Relaxed structures: In0.8125Ga0.1875As/In0.5Al0.375Ga0.125As0.875P0.125 on InP(001)

Each layer is strained to the substrate's lattice, and an alloy is one quasirandom cell.

Bulk In0.5Al0.375Ga0.125As0.875P0.125, strained in its (001) plane (6 Al, 14 As, 2 Ga, 8 In and 2 P atoms), relaxed in r2SCAN+rVV10:
32
Lattice="8.3226 0 0 0 8.3226 0 0 0 11.5907" pbc="T T T"
Ga 4.242 4.211 0.719
In 8.246 4.2 0.709
In 4.204 8.285 0.688
In 8.282 8.286 0.674
As 2.184 4.173 2.068
P 6.14 4.282 2.186
As 2.074 8.313 2.188
As 6.251 8.207 2.308
In 6.205 2.158 3.637
In 2.121 2.12 3.676
In 2.074 6.2 3.712
Al 6.249 6.161 3.67
P 8.202 6.115 5.06
As 8.313 2.19 5.176
As 4.282 6.23 5.169
As 4.175 2.081 5.292
Al 8.284 4.235 6.52
In 8.275 8.241 6.525
Al 4.189 4.194 6.568
Al 4.197 8.281 6.567
As 2.068 4.282 7.839
As 6.246 4.166 7.951
As 2.177 8.214 7.956
As 6.135 8.321 8.067
In 2.113 2.128 9.365
Al 6.218 2.118 9.37
Al 2.111 6.202 9.362
Ga 6.212 6.207 9.365
As 8.321 6.232 10.654
As 8.215 2.09 10.764
As 4.168 6.132 10.766
As 4.281 2.198 10.879

A superlattice of the two layers (7 Al, 44 As, 8 Ga, 33 In and 4 P atoms), relaxed in r2SCAN:
96
Lattice="8.3226 0 0 0 8.3226 0 0 0 35.7885" pbc="T T T"
Ga 4.204 4.214 0.848
In 8.275 4.238 0.802
In 8.247 8.227 0.782
In 4.206 8.275 0.827
As 2.165 4.199 2.206
As 2.063 8.294 2.293
As 6.154 4.264 2.352
As 6.229 8.203 2.464
In 2.107 2.114 3.784
In 6.217 2.107 3.849
In 2.106 6.214 3.855
Ga 6.196 6.197 3.88
As 0.019 2.081 5.339
As 8.223 6.223 5.273
As 4.144 2.173 5.431
As 4.241 6.147 5.386
Ga 4.173 4.167 6.863
In 8.312 4.17 6.875
In 4.171 8.312 6.874
In 8.307 8.298 6.877
As 2.183 4.171 8.314
As 6.14 4.156 8.335
As 2.089 8.316 8.434
As 6.228 0.002 8.456
In 2.125 2.121 9.96
In 6.207 2.119 9.966
In 2.123 6.204 9.953
In 6.203 6.202 9.961
As 8.32 2.085 11.486
As 0.005 6.232 11.466
As 4.175 2.177 11.604
As 4.159 6.145 11.584
Ga 4.178 4.174 13.042
In 8.312 4.17 13.042
In 4.168 8.311 13.053
In 8.31 8.308 13.055
As 2.185 4.147 14.465
As 6.145 4.243 14.529
As 2.09 0.022 14.609
As 6.226 8.224 14.65
Ga 6.201 6.195 16.039
In 2.142 2.138 16.138
In 6.206 2.111 16.063
In 2.12 6.195 16.072
As 8.211 6.199 17.447
As 8.303 2.11 17.593
As 4.275 6.146 17.575
As 4.212 2.185 17.743
In 8.275 8.273 19.042
Ga 4.262 4.222 19.122
In 8.244 4.204 19.128
In 4.214 8.272 19.114
As 2.194 4.204 20.462
P 6.142 4.273 20.603
As 2.061 8.289 20.574
As 6.269 8.213 20.715
In 2.122 2.12 22.037
In 6.209 2.153 22.05
In 2.074 6.204 22.13
Al 6.255 6.163 22.071
P 8.2 6.117 23.463
As 0.006 2.193 23.564
As 4.288 6.234 23.567
As 4.162 2.082 23.677
Al 8.287 4.234 24.91
In 8.275 8.249 24.916
Al 4.188 4.194 24.956
Al 4.195 8.286 24.954
As 2.068 4.283 26.226
As 6.248 4.164 26.333
As 2.178 8.215 26.341
As 6.132 0.003 26.449
In 2.111 2.129 27.746
Al 2.108 6.205 27.74
Ga 6.212 6.209 27.743
Al 6.218 2.12 27.75
As 8.321 6.246 29.032
As 8.213 2.081 29.141
As 4.164 6.128 29.137
As 4.28 2.207 29.251
In 4.195 8.289 30.628
Ga 4.24 4.214 30.692
In 8.251 4.2 30.654
In 8.279 8.289 30.664
As 2.169 4.165 32.031
P 6.156 4.29 32.135
As 2.092 0.009 32.156
As 6.217 8.205 32.267
In 6.203 2.165 33.574
Al 6.245 6.159 33.629
In 2.124 2.129 33.668
In 2.067 6.204 33.655
P 8.202 6.211 34.989
As 8.288 2.091 35.126
As 4.265 6.133 35.105
As 4.204 2.191 35.25
